Relaxed crystal structures

LaScTeO6 (P-31c), relaxed in r2SCAN:
{"group": "P-31c", "cell": {"a": 5.348, "c": 10.247}, "sites": [["La", "2b", 0, 0, 0], ["Sc", "2c", "1/3", "2/3", 0.25], ["Te", "2d", "2/3", "1/3", 0.25], ["O", "12i", 0.0249, 0.3809, 0.6437]]}
